Relaxed point defects in CdCa4O5 (R-3m)

Each is one defect in a periodic cell, named by the atoms that it adds and removes. Nearby atoms may have rearranged, and its site needn't be the most stable one. Unless it was free, the lattice is the bulk crystal's, which may come from another functional.

Na in place of one Ca atom (Ca35Cd9NaO45, charge +1), loosely relaxed in r2SCAN:
90
Lattice="-5.081 -8.8005 0 5.081 -8.8005 0 -1.6937 0.9778 13.6842" pbc="T T T"
Cd -0.02 -5.87 0.006
Cd 1.69 -2.934 0.004
Cd -0.029 -0.051 0.056
O 0.017 -13.632 1.3
O -1.634 -10.775 1.279
O 1.713 -10.728 1.337
O 3.352 -7.779 1.332
O -0.05 -2.038 1.278
O -0.096 -7.835 1.352
O -1.77 -4.987 1.355
O 1.687 -4.899 1.36
O -3.915 -8.229 2.336
Ca 3.432 -9.767 2.6
Ca -0.187 -15.369 2.688
Ca -1.733 -12.655 2.687
Ca 1.704 -12.67 2.684
Na -3.246 -10.156 2.704
Ca -0.017 -9.78 2.693
Ca 1.627 -6.85 2.682
Ca -0.017 -3.931 2.676
Ca -1.778 -6.923 2.757
O -4.744 -8.651 3.584
O 1.771 -8.79 4.05
O -1.657 -2.882 4.049
O -1.758 -14.642 4.11
O -3.399 -11.844 4.131
O -0.001 -11.732 4.056
O -0.052 -5.889 4.06
O -3.409 -5.796 4.086
O -1.574 -8.799 4.159
Ca -1.685 -10.75 5.442
Ca 1.718 -10.733 5.439
Ca -3.32 -7.808 5.401
Ca 0.002 -13.654 5.477
Ca 0.024 -7.826 5.471
Ca 3.334 -7.764 5.491
Ca -1.702 -4.876 5.452
Ca 1.678 -4.896 5.475
Ca 0.046 -2.028 5.455
O 1.701 -12.694 6.842
O -3.396 -9.759 6.789
O -5.07 -6.86 6.786
O -1.688 -6.834 6.831
O -0.002 -3.889 6.84
O -1.643 -0.95 6.773
O -1.687 -12.708 6.867
O 0.025 -9.779 6.857
O 1.726 -6.851 6.858
Ca -1.672 -14.659 8.241
Ca -3.374 -11.722 8.224
Ca 0.012 -11.721 8.219
Ca -5.063 -8.79 8.2
Ca -1.686 -8.794 8.211
Ca 1.71 -8.803 8.232
Ca -3.381 -5.869 8.209
Ca 0.008 -5.86 8.224
Ca -1.688 -2.918 8.216
O 0.012 -13.69 9.618
O -1.691 -10.75 9.601
O 1.718 -10.75 9.607
O -3.382 -7.816 9.606
O 0.015 -7.807 9.593
O 3.404 -7.819 9.62
O -1.691 -4.884 9.592
O 1.71 -4.885 9.61
O 0.005 -1.94 9.606
Ca -1.692 -12.703 10.979
Ca -3.38 -9.779 10.974
Ca 0.014 -9.759 10.97
Ca -5.073 -6.844 10.999
Ca -1.683 -6.834 10.971
Ca 1.705 -6.839 10.999
Ca -3.367 -3.911 10.968
Ca 0 -3.91 10.985
Ca -1.682 -0.972 11.002
O -3.389 -11.732 12.297
O 0.015 -11.709 12.28
O -1.67 -8.789 12.278
O 1.703 -8.782 12.304
O -0.01 -5.866 12.318
O -1.693 -2.948 12.307
O -1.647 -14.683 12.414
O -5.07 -8.753 12.389
O -3.413 -5.887 12.377
Cd -0.004 -13.579 13.611
Cd 1.694 -10.758 13.648
Cd -3.305 -7.901 13.638
Cd -1.681 -10.735 13.653
Cd 0.007 -7.816 13.664
Cd 1.661 -4.865 13.652

Na in place of one Ca atom (Ca35Cd9NaO45, charge -1), loosely relaxed in r2SCAN:
90
Lattice="-5.081 -8.8005 0 5.081 -8.8005 0 -1.6937 0.9778 13.6842" pbc="T T T"
Cd -1.69 -14.665 0.003
Cd -3.389 -11.705 0.031
Cd -0.001 -11.734 0
Cd -5.058 -8.814 0.029
Cd -1.72 -8.814 0.031
Cd 1.694 -8.805 0.005
Cd -3.388 -5.867 0.001
Cd -0.007 -5.863 0.007
Cd -1.695 -2.934 0.001
O -1.659 -10.777 1.315
O -3.39 -7.784 1.315
O -0.038 -1.976 1.316
O -0.008 -13.696 1.363
O 1.693 -10.752 1.364
O 0.003 -7.823 1.358
O 3.385 -7.821 1.355
O -1.689 -4.894 1.368
O 1.695 -4.894 1.357
Ca 0.011 -15.672 2.691
Ca -1.71 -12.685 2.687
Ca 1.686 -12.712 2.676
Na -3.387 -9.779 2.68
Ca -0.034 -9.777 2.688
Ca 3.416 -9.77 2.689
Ca -1.711 -6.873 2.688
Ca 1.695 -6.845 2.693
Ca 0.018 -3.885 2.686
O -1.698 -14.664 4.077
O -3.389 -11.796 4.121
O -0.001 -11.734 4.077
O -5.135 -8.771 4.121
O -1.64 -8.77 4.12
O 1.689 -8.8 4.075
O -3.388 -5.865 4.074
O -0.001 -5.867 4.074
O -1.697 -2.934 4.07
Ca -0.006 -13.694 5.448
Ca -1.714 -10.743 5.422
Ca 1.693 -10.749 5.449
Ca -3.388 -7.842 5.419
Ca -1.69 -4.891 5.446
Ca 0.016 -1.946 5.424
Ca 0.003 -7.819 5.463
Ca 3.38 -7.818 5.457
Ca 1.691 -4.894 5.464
O -1.688 -12.713 6.849
O -3.388 -9.776 6.845
O 3.379 -9.779 6.849
O -3.387 -3.912 6.836
O 0.005 -9.782 6.85
O -5.081 -6.841 6.85
O -1.696 -6.837 6.851
O 1.693 -6.846 6.868
O -0.01 -3.917 6.85
Ca -1.694 -14.666 8.224
Ca -3.391 -11.74 8.211
Ca -0.003 -11.732 8.215
Ca -5.087 -8.801 8.217
Ca -1.688 -8.797 8.215
Ca 1.692 -8.801 8.228
Ca -3.389 -5.871 8.217
Ca 0.001 -5.867 8.231
Ca -1.689 -2.928 8.215
O -0.001 -13.688 9.607
O -1.7 -10.755 9.6
O 1.693 -10.759 9.608
O -3.388 -7.829 9.601
O -0.001 -7.825 9.614
O 3.388 -7.821 9.611
O -1.697 -4.886 9.606
O 1.697 -4.887 9.613
O 0.006 -1.954 9.605
Ca -1.691 -12.707 10.993
Ca -3.385 -9.779 10.999
Ca -0.004 -9.783 10.991
Ca -5.076 -6.843 10.996
Ca -1.699 -6.844 10.996
Ca 1.693 -6.845 11.003
Ca -3.389 -3.913 10.99
Ca -0.002 -3.909 10.997
Ca -1.694 -0.981 10.995
O -1.699 -14.665 12.308
O -3.392 -11.737 12.31
O 0 -11.733 12.325
O -5.083 -8.799 12.3
O -1.691 -8.792 12.31
O 1.689 -8.796 12.308
O -3.382 -5.865 12.312
O -0.004 -5.864 12.321
O -1.692 -2.937 12.311
